Relaxed point defects in WTeSe (Pnnm)

Each is one defect in a periodic cell, named by the atoms that it adds and removes. Nearby atoms may have rearranged, and its site needn't be the most stable one. Unless it was free, the lattice is the bulk crystal's, which may come from another functional.

One W vacancy (Se24Te24W23, charge -4, atomic moments summing to 1.7 μB), relaxed in r2SCAN+rVV10:
71
Lattice="11.7813 0 0 5.8906 0 -10.2474 0 13.8644 0" pbc="T T T"
Te 10.063 1.521 -10.244
W 13.907 3.459 -10.232
Se 15.858 5.061 -10.246
W 9.69 10.388 -10.245
W 11.081 3.45 -8.582
W 12.619 10.383 -8.553
Se 12.972 1.825 -8.53
Se 7.019 1.986 -8.526
W 4.987 3.497 -8.472
Te 6.974 5.357 -8.521
Te 12.952 5.373 -8.544
Te 10.655 8.485 -8.549
Te 16.56 8.488 -8.544
W 6.739 10.384 -8.531
Se 10.67 11.992 -8.544
Se 16.569 11.99 -8.541
Te 9.907 1.658 -6.891
Se 9.901 4.994 -6.908
Te 4.077 1.584 -6.795
W 13.883 3.471 -6.823
Se 4.04 5.098 -6.78
Se 7.727 8.772 -6.838
Se 13.62 8.795 -6.837
W 9.675 10.387 -6.848
W 15.583 10.387 -6.839
Te 7.711 12.289 -6.842
Te 13.603 12.258 -6.833
W 7.861 3.466 -6.726
Se 12.858 1.849 -5.171
Te 12.873 5.386 -5.151
Se 6.968 1.836 -5.056
W 5.042 3.475 -5.09
W 10.931 3.484 -5.136
Te 6.983 5.385 -5.076
Te 4.768 8.502 -5.123
Te 10.657 8.505 -5.129
W 6.745 10.383 -5.141
W 12.639 10.381 -5.112
Se 4.782 11.979 -5.121
Se 10.672 11.976 -5.128
W 2.018 3.481 -3.5
Se 9.924 5.102 -3.46
Te 4.022 1.627 -3.369
Te 9.964 1.591 -3.446
W 7.994 3.469 -3.405
Se 4.027 5.027 -3.362
Se 7.73 8.794 -3.417
Se 13.616 8.771 -3.409
W 3.781 10.388 -3.414
W 9.692 10.386 -3.405
Te 7.713 12.26 -3.419
Te 13.597 12.286 -3.41
W 10.892 3.503 -1.774
Se 7.062 1.842 -1.701
Se 1.161 2.056 -1.663
W 5.144 3.45 -1.701
Te 1.092 5.403 -1.742
Te 7.043 5.36 -1.683
Te 4.763 8.491 -1.705
Te 10.672 8.479 -1.709
W 6.734 10.383 -1.707
W 12.626 10.382 -1.721
Se 4.777 11.986 -1.708
Se 10.68 11.994 -1.708
Te 10.033 1.629 0
Se 4.012 4.907 -0.001
Se 1.835 8.791 0
Se 7.736 8.788 -0.003
W 9.692 10.396 -0.009
Te 1.822 12.276 -0.001
Te 7.712 12.274 -0.005

One W vacancy (Se24Te24W23, charge -3, atomic moments summing to 0.9 μB), relaxed in r2SCAN+rVV10:
71
Lattice="11.7813 0 0 5.8906 0 -10.2474 0 13.8644 0" pbc="T T T"
W 13.914 3.454 -10.23
W 11.079 3.452 -8.606
Se 12.97 1.826 -8.53
Se 7.019 1.99 -8.515
W 4.989 3.498 -8.479
Te 6.943 5.377 -8.501
Te 12.961 5.372 -8.542
Te 10.653 8.494 -8.548
Te 16.551 8.495 -8.543
W 6.736 10.384 -8.534
W 12.621 10.385 -8.549
Se 10.669 11.989 -8.54
Se 16.566 11.991 -8.54
Te 9.895 1.674 -6.907
Se 9.894 4.999 -6.921
Te 4.069 1.59 -6.795
W 13.871 3.469 -6.821
Se 4.033 5.089 -6.775
Se 7.724 8.777 -6.836
Se 13.617 8.796 -6.835
W 9.674 10.387 -6.843
W 15.578 10.39 -6.838
Te 7.708 12.282 -6.839
Te 13.601 12.262 -6.833
W 7.838 3.471 -6.74
Se 12.853 1.856 -5.171
Se 6.975 1.844 -5.054
W 5.044 3.474 -5.08
W 10.931 3.494 -5.137
Te 6.983 5.39 -5.067
Te 12.882 5.385 -5.131
Te 4.764 8.506 -5.124
Te 10.654 8.507 -5.128
W 6.741 10.384 -5.136
W 12.633 10.384 -5.117
Se 4.782 11.983 -5.122
Se 10.67 11.98 -5.128
Te 9.968 1.593 -3.454
W 2.049 3.468 -3.493
Te 4.031 1.601 -3.382
W 8.004 3.471 -3.406
Se 4.034 5.032 -3.362
Se 9.938 5.098 -3.446
Se 7.728 8.795 -3.415
Se 13.615 8.781 -3.41
W 3.782 10.391 -3.416
W 9.688 10.389 -3.409
Te 7.711 12.262 -3.418
Te 13.595 12.282 -3.411
W 10.908 3.489 -1.761
Se 7.074 1.841 -1.707
Se 1.178 2.072 -1.656
W 5.14 3.431 -1.72
Te 1.109 5.413 -1.739
Te 7.045 5.351 -1.682
Te 4.76 8.5 -1.706
Te 10.664 8.491 -1.707
W 6.732 10.386 -1.707
W 12.625 10.384 -1.715
Se 4.775 11.987 -1.709
Se 10.677 11.994 -1.709
Te 4.215 1.48 -0.009
Te 10.036 1.612 0
Se 4.005 4.852 -0.013
Se 9.971 5.059 -0.003
Se 1.833 8.792 0.001
Se 7.732 8.792 -0.002
W 3.794 10.392 0.001
W 9.687 10.398 -0.006
Te 1.818 12.276 0.001
Te 7.709 12.275 -0.004

One interstitial Se atom (Se25Te24W24, charge -2), relaxed in r2SCAN+rVV10:
73
Lattice="11.7813 0 0 5.8906 0 -10.2474 0 13.8644 0" pbc="T T T"
Se 5.892 -0.001 -10.235
Te 9.896 1.704 -10.239
Te 15.686 1.759 -10.246
W 7.944 3.599 -10.237
W 13.754 3.67 -10.239
Se 9.906 5.177 -10.24
Se 15.767 5.2 -10.24
Se 7.799 8.661 -10.246
Se 13.66 8.684 -10.244
Te 7.879 12.103 -10.239
Te 13.672 12.157 -10.244
Se 12.834 1.985 -8.557
Se 10.728 11.878 -8.563
Se 6.967 2.04 -8.507
W 4.986 3.602 -8.53
W 10.882 3.58 -8.519
Te 6.978 5.457 -8.517
Te 12.833 5.477 -8.493
Te 10.733 8.387 -8.504
Te 16.586 8.404 -8.523
W 6.8 10.254 -8.537
W 12.683 10.282 -8.525
Se 16.601 11.817 -8.511
Te 4.04 1.678 -6.858
Te 7.746 12.18 -6.866
Te 9.917 1.682 -6.819
W 7.97 3.596 -6.796
W 13.838 3.554 -6.84
Se 3.998 5.168 -6.814
Se 9.915 5.174 -6.803
Se 7.787 8.692 -6.818
Se 13.651 8.689 -6.805
W 9.732 10.305 -6.846
W 15.596 10.271 -6.804
Te 13.646 12.18 -6.825
Se 6.968 1.968 -5.115
Se 12.856 1.967 -5.119
W 5 3.56 -5.127
W 10.887 3.559 -5.106
Te 6.971 5.434 -5.102
Te 12.863 5.431 -5.129
Te 4.812 8.43 -5.106
Te 10.705 8.429 -5.135
W 6.788 10.302 -5.133
W 12.675 10.304 -5.111
Se 4.82 11.894 -5.118
Se 10.709 11.896 -5.122
Te 4.031 1.684 -3.413
Te 9.927 1.681 -3.372
W 2.078 3.589 -3.431
W 7.942 3.558 -3.388
Se 4.024 5.171 -3.431
Se 9.889 5.169 -3.419
Se 7.762 8.69 -3.433
Se 13.678 8.696 -3.423
W 3.84 10.308 -3.395
W 9.708 10.269 -3.439
Te 7.757 12.179 -3.417
Te 13.637 12.185 -3.379
Se 1.074 2.041 -1.724
Se 6.948 1.983 -1.675
W 4.995 3.58 -1.711
W 10.878 3.606 -1.7
Te 1.09 5.456 -1.714
Te 6.943 5.478 -1.733
Te 4.844 8.383 -1.744
Te 10.698 8.405 -1.721
W 6.793 10.282 -1.717
W 12.688 10.262 -1.706
Se 10.71 11.826 -1.728
Se 4.842 11.88 -1.68
W 3.921 10.192 -0.001
W 9.732 10.262 -0.001

One interstitial Se atom (Se25Te24W24, charge -1, atomic moments summing to 0.8 μB), relaxed in r2SCAN+rVV10:
73
Lattice="11.7813 0 0 5.8906 0 -10.2474 0 13.8644 0" pbc="T T T"
Se 5.892 -0.001 -10.242
Te 9.917 1.695 -10.238
Te 15.758 1.785 -10.237
W 7.974 3.603 -10.235
W 13.786 3.627 -10.23
Se 9.937 5.172 -10.238
Se 15.794 5.181 -10.237
Se 13.63 8.689 -10.246
Te 13.65 12.167 -10.246
Se 10.707 11.891 -8.552
Se 12.855 1.967 -8.54
Se 7.006 2.05 -8.49
W 5.026 3.609 -8.509
W 10.908 3.57 -8.519
Te 7.011 5.468 -8.511
Te 12.863 5.462 -8.503
Te 10.701 8.404 -8.518
Te 16.554 8.392 -8.525
W 6.758 10.251 -8.521
W 12.658 10.291 -8.531
Se 16.562 11.812 -8.504
Te 7.721 12.18 -6.857
Te 4.061 1.681 -6.844
Te 9.936 1.682 -6.813
W 7.996 3.602 -6.786
W 13.861 3.553 -6.835
Se 4.021 5.172 -6.806
Se 9.945 5.174 -6.807
Se 7.762 8.69 -6.815
Se 13.622 8.687 -6.816
W 9.705 10.308 -6.845
W 15.57 10.263 -6.804
Te 13.627 12.179 -6.825
Se 6.989 1.969 -5.114
Se 12.881 1.969 -5.115
W 5.024 3.562 -5.119
W 10.913 3.561 -5.106
Te 6.991 5.441 -5.093
Te 12.885 5.438 -5.131
Te 4.792 8.425 -5.105
Te 10.683 8.422 -5.145
W 6.763 10.301 -5.131
W 12.652 10.3 -5.119
Se 4.795 11.893 -5.122
Se 10.686 11.894 -5.123
W 9.68 10.26 -3.45
Te 4.049 1.684 -3.412
Te 9.954 1.682 -3.379
W 2.106 3.599 -3.433
W 7.97 3.555 -3.391
Se 4.054 5.175 -3.421
Se 9.913 5.172 -3.421
Se 7.73 8.688 -3.429
Se 13.655 8.691 -3.431
W 3.815 10.309 -3.401
Te 7.739 12.178 -3.422
Te 13.614 12.182 -3.393
Se 1.114 2.05 -1.732
Se 6.969 1.972 -1.684
W 5.018 3.571 -1.706
W 10.918 3.611 -1.715
Te 1.121 5.47 -1.712
Te 6.977 5.458 -1.718
Te 4.812 8.4 -1.733
Te 10.665 8.393 -1.725
W 6.767 10.291 -1.717
W 12.649 10.253 -1.728
Se 10.67 11.812 -1.746
Se 4.821 11.895 -1.696
Se 1.882 8.681 0
W 3.89 10.235 -0.007
W 9.702 10.259 -0.002
Te 1.917 12.077 0

One interstitial Te atom (Se24Te25W24, charge -2), relaxed in r2SCAN+rVV10:
73
Lattice="11.7813 0 0 5.8906 0 -10.2474 0 13.8644 0" pbc="T T T"
Te 9.852 1.747 -10.24
W 7.916 3.663 -10.238
W 13.689 3.729 -10.239
Se 9.885 5.224 -10.238
Se 15.717 5.259 -10.239
Se 7.849 8.602 -10.246
Se 13.682 8.637 -10.246
Te 7.956 11.997 -10.235
Te 13.715 12.116 -10.243
Te 5.892 13.863 -10.239
Se 12.794 2.023 -8.556
Se 10.77 11.841 -8.563
Se 6.931 2.119 -8.502
W 10.848 3.62 -8.515
W 4.943 3.671 -8.52
Te 6.956 5.506 -8.506
Te 12.799 5.517 -8.48
Te 10.769 8.344 -8.495
Te 16.607 8.353 -8.515
W 6.839 10.182 -8.526
W 12.716 10.243 -8.523
Se 16.638 11.739 -8.509
Te 4.015 1.717 -6.866
W 9.762 10.267 -6.854
Te 7.773 12.136 -6.875
Te 9.885 1.719 -6.817
W 7.947 3.643 -6.785
W 13.812 3.589 -6.843
Se 3.96 5.219 -6.802
Se 9.889 5.215 -6.799
Se 7.825 8.64 -6.806
Se 13.677 8.649 -6.802
W 15.619 10.226 -6.797
Te 13.677 12.144 -6.823
Se 6.939 2.006 -5.111
Se 12.827 2.005 -5.119
W 4.968 3.595 -5.129
W 10.855 3.597 -5.103
Te 6.939 5.466 -5.096
Te 12.837 5.461 -5.134
Te 4.839 8.4 -5.103
Te 10.736 8.396 -5.14
W 6.82 10.264 -5.134
W 12.707 10.267 -5.109
Se 4.848 11.858 -5.118
Se 10.737 11.857 -5.125
W 9.73 10.22 -3.451
Te 3.999 1.719 -3.414
Te 9.901 1.727 -3.362
W 2.056 3.636 -3.438
W 7.913 3.596 -3.381
Se 3.998 5.212 -3.434
Se 9.851 5.221 -3.43
Se 7.787 8.648 -3.438
Se 13.716 8.645 -3.435
W 3.865 10.274 -3.393
Te 7.791 12.143 -3.42
Te 13.662 12.145 -3.37
Te 4.877 8.344 -1.757
Se 6.906 2.02 -1.673
Se 1.037 2.12 -1.727
W 4.962 3.619 -1.713
W 10.839 3.68 -1.711
Te 1.069 5.51 -1.722
Te 6.907 5.521 -1.74
Te 10.72 8.356 -1.73
W 6.827 10.242 -1.72
W 12.731 10.192 -1.716
Se 10.745 11.745 -1.734
Se 4.882 11.84 -1.681
Te 9.721 1.865 -0.002
W 3.987 10.133 0.001
W 9.759 10.199 0

One interstitial Te atom (Se24Te25W24, charge -1, atomic moments summing to 0.8 μB), relaxed in r2SCAN+rVV10:
73
Lattice="11.7813 0 0 5.8906 0 -10.2474 0 13.8644 0" pbc="T T T"
Te 5.892 -0.001 -10.242
Te 9.876 1.756 -10.237
Te 15.685 1.902 -10.238
W 7.943 3.678 -10.236
W 13.724 3.703 -10.231
Se 9.911 5.233 -10.238
Se 15.749 5.252 -10.237
Se 13.655 8.629 -10.246
Te 7.881 11.961 -10.245
Se 10.748 11.834 -8.552
Se 12.814 2.024 -8.54
Se 6.972 2.14 -8.485
W 10.874 3.63 -8.516
W 4.991 3.689 -8.501
Te 6.991 5.533 -8.504
Te 12.829 5.521 -8.493
Te 10.735 8.346 -8.51
Te 16.574 8.326 -8.518
W 6.792 10.17 -8.513
W 12.693 10.233 -8.527
Se 16.595 11.723 -8.5
Te 7.748 12.119 -6.862
Te 4.036 1.741 -6.848
Te 9.905 1.74 -6.81
W 13.831 3.609 -6.839
W 7.972 3.669 -6.775
Se 3.984 5.237 -6.799
Se 9.919 5.237 -6.804
Se 7.799 8.626 -6.809
Se 13.649 8.625 -6.812
W 15.594 10.197 -6.794
W 9.737 10.252 -6.848
Te 13.657 12.123 -6.821
Se 6.96 2.027 -5.112
Se 12.853 2.027 -5.116
W 4.994 3.621 -5.12
W 10.884 3.62 -5.105
Te 6.965 5.494 -5.087
Te 12.858 5.488 -5.136
Te 4.818 8.373 -5.1
Te 10.712 8.369 -5.149
W 6.792 10.243 -5.132
W 12.682 10.242 -5.116
Se 4.823 11.836 -5.12
Se 10.716 11.836 -5.124
W 9.704 10.193 -3.462
Te 4.018 1.739 -3.416
Te 9.928 1.744 -3.375
W 7.938 3.61 -3.388
W 2.082 3.665 -3.442
Se 4.027 5.237 -3.425
Se 9.877 5.236 -3.428
Se 7.757 8.626 -3.433
Se 13.691 8.625 -3.437
W 3.845 10.253 -3.397
Te 7.77 12.121 -3.427
Te 13.64 12.12 -3.387
Se 10.704 11.722 -1.752
Se 6.927 2.028 -1.685
Se 1.08 2.139 -1.737
W 4.983 3.629 -1.71
W 10.885 3.692 -1.724
Te 1.101 5.536 -1.719
Te 6.94 5.517 -1.727
Te 4.846 8.341 -1.743
Te 10.685 8.328 -1.732
W 6.801 10.232 -1.72
W 12.684 10.174 -1.735
Se 4.861 11.838 -1.697
Se 1.927 8.61 0.001
W 3.951 10.16 -0.007
W 9.732 10.184 -0.001
Te 7.8 12.105 0.001

One interstitial W atom (Se24Te24W25, charge +2), loosely relaxed in r2SCAN+rVV10:
73
Lattice="11.7813 0 0 5.8906 0 -10.2474 0 13.8644 0" pbc="T T T"
Te 16.029 1.534 -10.217
Te 10.063 1.586 -10.234
W 14.051 3.37 -10.205
W 8.084 3.487 -10.238
Se 15.957 5.038 -10.206
Se 10.131 4.978 -10.101
Te 16.436 8.488 -8.564
Te 10.409 8.557 -8.622
W 6.607 10.402 -8.581
W 12.48 10.379 -8.563
Se 16.428 11.985 -8.556
Se 13.047 1.79 -8.486
Se 7.136 1.881 -8.522
W 5.164 3.454 -8.506
Te 13.014 5.246 -8.546
Te 7.12 5.351 -8.506
Se 10.543 12.012 -8.548
W 11.07 3.343 -8.436
Se 13.477 8.79 -6.866
W 15.444 10.378 -6.873
Te 7.594 12.284 -6.871
Te 13.471 12.257 -6.874
Te 10.044 1.516 -6.751
Te 4.199 1.577 -6.786
W 14.011 3.446 -6.789
W 8.123 3.463 -6.801
Se 10.091 5.036 -6.809
Se 4.175 5.052 -6.803
Se 7.586 8.824 -6.845
W 9.562 10.407 -6.833
W 12.493 10.384 -5.16
Se 4.64 11.997 -5.17
Se 7.116 1.87 -5.11
Se 13.027 1.867 -5.078
W 11.054 3.444 -5.102
W 5.174 3.48 -5.089
Te 13.019 5.341 -5.102
Te 7.14 5.361 -5.112
Te 4.648 8.524 -5.148
Te 10.527 8.503 -5.139
W 6.612 10.42 -5.148
Se 10.551 11.994 -5.14
W 3.656 10.417 -3.459
Te 7.624 12.348 -3.498
Te 13.468 12.287 -3.462
Te 4.196 1.607 -3.375
Te 10.073 1.58 -3.378
W 2.222 3.486 -3.377
W 8.105 3.457 -3.416
Se 10.081 5.04 -3.404
Se 4.189 5.075 -3.384
Se 7.575 8.828 -3.441
Se 13.491 8.812 -3.446
W 9.543 10.401 -3.449
W 6.595 10.52 -1.814
Se 4.62 12.074 -1.763
Se 1.238 1.879 -1.693
Se 7.123 1.853 -1.701
W 5.186 3.485 -1.686
W 11.058 3.463 -1.668
Te 1.229 5.377 -1.687
Te 10.545 8.514 -1.743
Te 4.652 8.615 -1.703
W 12.502 10.411 -1.743
Se 10.529 11.983 -1.727
Te 7.257 5.307 -1.628
Se 7.534 8.886 -0.148
W 5.888 6.931 0.001
Se 1.709 8.827 -0.043
W 9.58 10.378 -0.012
W 3.615 10.494 -0.044
Te 1.637 12.33 -0.031
Te 7.6 12.279 -0.016

One interstitial W atom (Se24Te24W25, charge +3, atomic moments summing to 0.9 μB), relaxed in r2SCAN+rVV10:
73
Lattice="11.7813 0 0 5.8906 0 -10.2474 0 13.8644 0" pbc="T T T"
Te 15.987 1.527 -10.24
Te 10.05 1.569 -10.237
W 14.026 3.385 -10.234
W 8.071 3.464 -10.237
Se 10.108 4.971 -10.242
Se 15.941 5.033 -10.243
Te 10.502 8.601 -8.553
W 6.636 10.423 -8.551
Se 16.448 12.006 -8.555
Se 13.016 1.816 -8.512
Se 7.105 1.857 -8.539
W 5.138 3.443 -8.536
W 11.056 3.406 -8.487
Te 7.099 5.339 -8.526
Te 13.056 5.278 -8.534
Te 16.457 8.528 -8.541
W 12.506 10.465 -8.508
Se 10.537 12.045 -8.526
W 15.452 10.418 -6.851
Te 10.052 1.541 -6.812
Te 4.18 1.556 -6.814
W 8.1 3.448 -6.834
W 13.996 3.424 -6.794
Se 4.172 5.024 -6.807
Se 10.062 5.038 -6.827
Se 7.602 8.835 -6.821
Se 13.492 8.828 -6.844
W 9.556 10.438 -6.809
Te 7.593 12.309 -6.834
Te 13.503 12.328 -6.829
Se 7.114 1.841 -5.133
Se 13.006 1.839 -5.1
W 5.159 3.438 -5.1
W 11.05 3.439 -5.128
Te 7.122 5.327 -5.132
Te 13.014 5.324 -5.101
Te 4.652 8.54 -5.148
Te 10.543 8.538 -5.118
W 6.616 10.425 -5.121
W 12.507 10.426 -5.149
Se 4.661 12.025 -5.149
Se 10.552 12.023 -5.116
W 3.67 10.441 -3.456
Te 4.164 1.536 -3.42
Te 10.073 1.556 -3.415
W 2.215 3.447 -3.398
W 8.11 3.426 -3.44
Se 4.174 5.036 -3.405
Se 10.064 5.029 -3.428
Se 7.604 8.826 -3.422
Se 13.494 8.84 -3.442
W 9.566 10.416 -3.416
Te 7.614 12.323 -3.437
Te 13.486 12.308 -3.435
W 6.61 10.458 -1.763
Se 7.129 1.82 -1.723
Se 1.218 1.858 -1.694
W 5.161 3.399 -1.741
W 11.03 3.441 -1.698
Te 1.21 5.336 -1.708
Te 7.165 5.263 -1.696
Te 10.566 8.525 -1.724
Te 4.61 8.587 -1.715
W 12.528 10.421 -1.714
Se 4.65 12.048 -1.738
Se 10.561 12.007 -1.71
W 5.888 6.932 -0.001
Se 1.725 8.831 -0.007
Se 7.558 8.894 -0.007
W 9.596 10.4 -0.013
W 3.64 10.48 -0.015
Te 1.679 12.337 -0.01
Te 7.617 12.295 -0.012

One interstitial W atom (Se24Te24W25, charge +1, atomic moments summing to 2.7 μB), relaxed in r2SCAN+rVV10:
73
Lattice="11.7813 0 0 5.8906 0 -10.2474 0 13.8644 0" pbc="T T T"
Se 7.616 8.846 -10.24
Se 13.437 8.911 -10.238
W 15.48 10.41 -10.245
W 9.522 10.507 -10.226
Te 7.548 12.348 -10.246
Te 13.499 12.302 -10.237
Se 7.113 1.849 -8.555
Te 13.062 5.249 -8.581
Se 13.023 1.805 -8.53
W 5.15 3.435 -8.548
W 11.061 3.386 -8.507
Te 7.112 5.329 -8.534
Te 16.449 8.535 -8.53
Te 10.471 8.584 -8.533
W 6.624 10.435 -8.544
W 12.478 10.47 -8.495
Se 16.438 12.015 -8.54
Se 10.536 12.08 -8.51
Te 10.058 1.527 -6.824
Te 4.179 1.553 -6.831
W 8.105 3.431 -6.844
W 13.991 3.421 -6.808
Se 4.174 5.015 -6.821
Se 10.073 5.017 -6.841
Se 13.478 8.84 -6.832
Se 7.615 8.866 -6.811
W 15.448 10.423 -6.836
W 9.564 10.489 -6.786
Te 7.579 12.33 -6.824
Te 13.497 12.329 -6.816
Se 7.109 1.81 -5.164
Se 13.014 1.829 -5.114
W 5.17 3.425 -5.12
W 11.057 3.419 -5.137
Te 7.134 5.307 -5.133
Te 13.011 5.318 -5.118
Te 4.655 8.547 -5.131
Te 10.532 8.557 -5.117
W 6.609 10.445 -5.112
W 12.496 10.439 -5.129
Se 4.652 12.035 -5.135
Se 10.557 12.055 -5.085
W 8.102 3.376 -3.463
Te 4.169 1.535 -3.433
Te 10.087 1.535 -3.425
W 2.218 3.441 -3.413
Se 4.188 5.024 -3.417
Se 10.051 4.998 -3.438
Se 7.593 8.847 -3.408
Se 13.493 8.849 -3.428
W 3.676 10.443 -3.441
W 9.561 10.433 -3.405
Te 7.608 12.338 -3.425
Te 13.488 12.311 -3.418
W 5.188 3.394 -1.754
Se 1.228 1.85 -1.709
Se 7.13 1.784 -1.739
W 11.043 3.429 -1.705
Te 1.217 5.33 -1.72
Te 7.194 5.28 -1.717
Te 10.553 8.535 -1.717
Te 4.604 8.615 -1.668
W 12.516 10.429 -1.701
W 6.605 10.479 -1.742
Se 10.554 12.015 -1.694
Se 4.643 12.059 -1.719
Te 10.117 1.516 -0.004
Te 4.167 1.562 -0.013
W 8.144 3.357 -0.024
W 2.187 3.455 -0.004
Se 4.229 4.953 -0.011
Se 10.05 5.019 -0.01
W 5.888 6.932 -0.001

Se in place of one W atom (Se25Te24W23, charge +2), relaxed in r2SCAN+rVV10:
72
Lattice="11.7813 0 0 5.8906 0 -10.2474 0 13.8644 0" pbc="T T T"
Te 10.147 1.497 -10.226
Te 15.924 1.595 -10.243
W 13.92 3.451 -10.232
Se 7.148 3.677 -10.24
W 11.101 3.372 -8.569
Te 12.93 5.368 -8.572
Se 13.029 1.808 -8.521
W 4.993 3.504 -8.46
Te 10.642 8.511 -8.548
Te 16.529 8.525 -8.544
W 6.722 10.393 -8.547
W 12.612 10.391 -8.547
Se 10.659 11.991 -8.548
Se 16.55 11.993 -8.541
Se 6.967 1.869 -8.315
Te 6.961 5.449 -8.293
Te 9.934 1.581 -6.861
Se 9.938 4.973 -6.906
Te 4.075 1.587 -6.786
W 13.878 3.474 -6.818
Se 4.034 5.092 -6.771
Se 7.715 8.804 -6.838
Se 13.606 8.8 -6.838
W 9.67 10.4 -6.844
W 15.561 10.4 -6.833
Te 7.694 12.272 -6.838
Te 13.588 12.267 -6.836
W 7.928 3.448 -6.641
Se 12.872 1.828 -5.207
Te 12.849 5.416 -5.216
W 5.067 3.479 -5.086
W 10.949 3.459 -5.149
Te 4.752 8.521 -5.125
Te 10.638 8.525 -5.133
W 6.73 10.391 -5.129
W 12.62 10.389 -5.132
Se 4.772 11.989 -5.121
Se 10.661 11.988 -5.132
Se 6.976 1.817 -5.014
Te 6.999 5.41 -5.023
W 13.84 3.483 -3.589
Se 9.944 5.088 -3.47
Te 4.064 1.621 -3.368
Te 9.984 1.568 -3.433
W 8.023 3.456 -3.401
Se 4.064 5.04 -3.368
Se 7.714 8.806 -3.414
Se 13.604 8.799 -3.419
W 3.781 10.392 -3.417
W 9.669 10.401 -3.421
Te 7.699 12.272 -3.421
Te 13.589 12.267 -3.421
Se 1.146 1.894 -1.916
Te 12.876 5.468 -1.935
W 10.912 3.503 -1.77
Se 7.091 1.822 -1.693
W 5.203 3.473 -1.712
Te 7.111 5.375 -1.691
Te 4.758 8.508 -1.706
Te 10.639 8.524 -1.712
W 6.721 10.395 -1.708
W 12.616 10.39 -1.709
Se 4.766 11.989 -1.71
Se 10.662 11.992 -1.711
Se 4.102 4.864 -0.046
Se 9.958 5.095 0
Se 1.825 8.798 -0.001
Se 7.715 8.804 -0.003
W 3.784 10.397 -0.007
W 9.671 10.403 -0.006
Te 1.809 12.276 -0.004
Te 7.698 12.274 -0.001

Se in place of one W atom (Se25Te24W23, charge -2), loosely relaxed in r2SCAN+rVV10:
72
Lattice="11.7813 0 0 5.8906 0 -10.2474 0 13.8644 0" pbc="T T T"
Te 10.034 1.606 -10.216
Te 15.975 1.659 -10.206
Se 9.992 4.994 -10.221
Se 15.968 4.976 -10.206
Se 13.638 8.803 -10.246
W 15.588 10.413 -10.243
Se 12.946 1.887 -8.532
W 10.976 3.47 -8.468
Te 6.991 5.312 -8.471
Te 12.953 5.328 -8.536
Te 10.67 8.507 -8.544
Te 16.567 8.51 -8.543
W 6.756 10.392 -8.538
W 12.639 10.394 -8.549
Se 10.684 11.995 -8.548
Se 16.585 12.002 -8.534
Se 6.975 1.91 -8.412
W 5.02 3.463 -8.323
Te 9.945 1.571 -6.848
W 13.93 3.464 -6.807
Se 9.926 5.093 -6.84
Se 7.745 8.788 -6.839
Se 13.635 8.797 -6.842
W 9.693 10.4 -6.841
W 15.593 10.397 -6.836
Te 7.723 12.285 -6.838
Te 13.616 12.273 -6.841
Te 4.055 1.532 -6.72
W 8.011 3.465 -6.73
Se 4.035 5.127 -6.729
Se 12.86 1.874 -5.177
W 10.901 3.468 -5.177
Te 12.873 5.341 -5.171
Se 6.965 1.879 -5.058
W 5.003 3.476 -5.083
Te 6.979 5.346 -5.077
Te 4.787 8.506 -5.13
Te 10.667 8.517 -5.129
W 6.756 10.39 -5.139
W 12.646 10.388 -5.135
Se 4.801 11.988 -5.121
Se 10.691 11.995 -5.131
Te 9.899 1.604 -3.466
Se 9.911 5.048 -3.463
W 7.951 3.472 -3.351
W 13.691 3.454 -3.389
Se 7.743 8.804 -3.42
Se 13.639 8.803 -3.424
W 3.824 10.385 -3.417
W 9.698 10.406 -3.422
Te 7.72 12.273 -3.423
Te 13.638 12.255 -3.431
Te 4.028 1.678 -3.282
Se 4.011 4.983 -3.279
Se 12.667 1.475 -2.071
Te 12.73 5.675 -1.977
W 11.032 3.459 -1.837
Se 7.091 1.804 -1.663
Te 7.109 5.41 -1.657
Te 4.787 8.496 -1.704
Te 10.652 8.531 -1.706
W 6.749 10.392 -1.708
W 12.64 10.393 -1.717
Se 4.796 11.994 -1.707
Se 10.688 12.002 -1.711
W 5.236 3.472 -1.606
Se 1.694 3.429 -0.738
W 8.04 3.461 -0.013
Se 1.848 8.798 -0.004
W 3.811 10.393 -0.006
Te 1.839 12.277 -0.004
Te 7.723 12.285 -0.004

Se in place of one W atom (Se25Te24W23, charge +1, atomic moments summing to 0.8 μB), relaxed in r2SCAN+rVV10:
72
Lattice="11.7813 0 0 5.8906 0 -10.2474 0 13.8644 0" pbc="T T T"
Te 10.145 1.485 -10.23
Te 15.924 1.599 -10.242
W 13.924 3.452 -10.234
Se 7.138 3.648 -10.246
Se 15.857 5.089 -10.245
W 11.07 3.405 -8.561
Te 12.941 5.363 -8.567
Se 13.001 1.825 -8.531
W 5.006 3.5 -8.453
Te 10.642 8.509 -8.549
Te 16.531 8.525 -8.545
W 6.726 10.393 -8.547
W 12.613 10.389 -8.547
Se 10.66 11.99 -8.544
Se 16.551 11.993 -8.542
Se 6.98 1.867 -8.317
Te 6.973 5.443 -8.309
Te 9.947 1.599 -6.854
Se 9.948 4.998 -6.887
Te 4.08 1.584 -6.791
W 13.891 3.476 -6.828
Se 4.042 5.092 -6.771
Se 7.715 8.802 -6.836
Se 13.607 8.8 -6.838
W 9.672 10.396 -6.843
W 15.562 10.4 -6.835
Te 7.697 12.27 -6.836
Te 13.588 12.267 -6.838
W 7.94 3.463 -6.658
Se 12.874 1.838 -5.21
Te 12.864 5.406 -5.217
W 5.063 3.477 -5.086
W 10.947 3.467 -5.138
Te 4.752 8.519 -5.126
Te 10.64 8.522 -5.131
W 6.726 10.39 -5.128
W 12.618 10.389 -5.131
Se 4.771 11.99 -5.121
Se 10.661 11.99 -5.131
Se 6.983 1.828 -5.024
Te 6.997 5.406 -5.025
W 2.064 3.482 -3.58
Se 9.939 5.096 -3.463
Te 4.066 1.619 -3.372
Te 9.977 1.571 -3.437
W 8.022 3.462 -3.397
Se 4.067 5.036 -3.366
Se 7.716 8.803 -3.415
Se 13.604 8.799 -3.419
W 3.783 10.392 -3.417
W 9.672 10.401 -3.421
Te 7.698 12.269 -3.419
Te 13.591 12.267 -3.422
Se 1.134 1.887 -1.924
Te 12.878 5.46 -1.931
W 10.912 3.501 -1.78
Se 7.088 1.829 -1.693
W 5.183 3.46 -1.697
Te 7.094 5.366 -1.686
Te 4.755 8.507 -1.705
Te 10.642 8.524 -1.712
W 6.722 10.391 -1.71
W 12.617 10.392 -1.712
Se 4.768 11.988 -1.711
Se 10.663 11.994 -1.711
Se 4.068 4.854 -0.032
Se 1.825 8.798 -0.003
Se 7.716 8.801 -0.004
W 3.782 10.397 -0.006
W 9.67 10.402 -0.006
Te 1.811 12.277 -0.004
Te 7.696 12.274 -0.004
